Relaxed structures: Im-3m Li(100) on Fm-3m HfN(100)

4 cells of Li(100) on 5 of HfN(100), with [010] along [01-3]; the film is strained by +2.7% and +2.7% in the plane and −3.7% along its normal. The learned potential PET-MAD placed the film on the substrate, for up to three pairs of terminations. DFT then relaxed up to 6 Å on each side of the interface, with the rest of the substrate held and the rest of the film rigid, and the same atoms of each slab alone.

The interface (Hf30Li28N30), relaxed in r2SCAN+rVV10:
88
Lattice="3.192 6.3839 0 -6.3839 3.192 0 0 0 38.4" pbc="T T F"
N -6.377 3.192 7.684
N -3.185 3.192 7.684
N 0.007 3.192 7.684
N -3.185 6.384 7.684
N 0.007 6.384 7.684
Hf -1.591 1.596 7.886
Hf -4.783 4.788 7.886
Hf -1.591 4.788 7.886
Hf 1.601 4.788 7.886
Hf -1.591 7.98 7.886
N -1.592 1.595 10.024
Hf -6.382 3.191 10.045
Hf -3.19 3.191 10.045
Hf 0.002 3.191 10.045
N -4.784 4.787 10.024
N -1.592 4.787 10.024
N 1.6 4.787 10.024
Hf -3.19 6.383 10.045
Hf 0.002 6.383 10.045
N -1.592 7.979 10.024
N 0 0 12.297
Hf -1.596 1.596 12.297
N -3.192 3.192 12.297
N 0 3.192 12.297
Hf -4.788 4.788 12.297
Hf -1.596 4.788 12.297
Hf 1.596 4.788 12.297
N -3.192 6.384 12.297
N 0 6.384 12.297
Hf -1.596 7.98 12.297
N -1.596 1.595 14.548
N -4.789 4.789 14.546
N -1.597 4.79 14.547
N 1.597 4.788 14.548
N -1.598 7.982 14.548
Hf -0.001 0.001 14.566
Hf -3.191 3.19 14.565
Hf -0.002 3.196 14.566
Hf -3.191 6.383 14.566
Hf -0.001 6.385 14.563
Hf -1.6 1.601 16.83
Hf -4.788 4.789 16.831
Hf -1.596 4.787 16.829
Hf 1.59 4.793 16.832
Hf -1.593 7.977 16.831
N -0.001 0.001 16.867
N -3.195 3.195 16.868
N 0 3.192 16.867
N -3.194 6.387 16.866
N -0.001 6.386 16.87
N -4.791 4.791 19.046
Hf -0.003 0.003 19.085
N -1.593 1.601 19.061
Hf -3.196 3.187 19.102
Hf -0.002 3.201 19.096
N -1.601 4.788 19.056
N 1.6 4.79 19.059
Hf -3.191 6.384 19.085
Hf 0 6.388 19.111
N -1.603 7.98 19.066
Li -4.801 4.801 21.021
Li -1.573 1.6 21.084
Li -1.616 4.792 21.067
Li 1.626 4.774 21.073
Li -1.627 7.988 21.104
Li 0.036 6.331 22.545
Li -3.278 3.4 22.691
Li 0.059 3.023 22.792
Li -3.322 6.456 23.158
Li -6.302 3.181 23.292
Li -2.463 1.628 24.436
Li -1.141 4.809 24.412
Li -0.208 2.422 25.836
Li -3.4 4.018 25.836
Li 1.388 5.614 25.836
Li -1.804 7.21 25.836
Li -2.602 1.625 27.462
Li -5.794 3.221 27.462
Li -1.006 4.817 27.462
Li -4.198 6.413 27.462
Li -0.206 2.427 29.055
Li -3.398 4.023 29.055
Li 1.39 5.619 29.055
Li -1.802 7.215 29.055
Li -2.601 1.629 30.83
Li -5.793 3.224 30.83
Li -1.005 4.821 30.83
Li -4.197 6.417 30.83

The strained slab of Im-3m Li(100) alone (Li28), relaxed in r2SCAN+rVV10:
28
Lattice="3.192 6.3839 0 -6.3839 3.192 0 0 0 23.04" pbc="T T F"
Li -2.643 1.633 5.969
Li -5.835 3.229 5.969
Li -1.047 4.825 5.969
Li -4.239 6.421 5.969
Li -0.249 2.431 7.852
Li -3.441 4.027 7.852
Li 1.347 5.622 7.852
Li -1.845 7.218 7.852
Li -2.643 1.632 9.621
Li -5.835 3.228 9.621
Li -1.047 4.824 9.621
Li -4.239 6.42 9.621
Li -0.249 2.429 11.522
Li -3.441 4.025 11.522
Li 1.347 5.621 11.522
Li -1.845 7.217 11.522
Li -2.643 1.632 13.148
Li -5.835 3.228 13.148
Li -1.047 4.824 13.148
Li -4.239 6.42 13.148
Li -0.247 2.434 14.742
Li -3.439 4.03 14.742
Li 1.349 5.626 14.742
Li -1.843 7.222 14.742
Li -2.642 1.635 16.517
Li -5.834 3.231 16.517
Li -1.046 4.827 16.517
Li -4.238 6.423 16.517
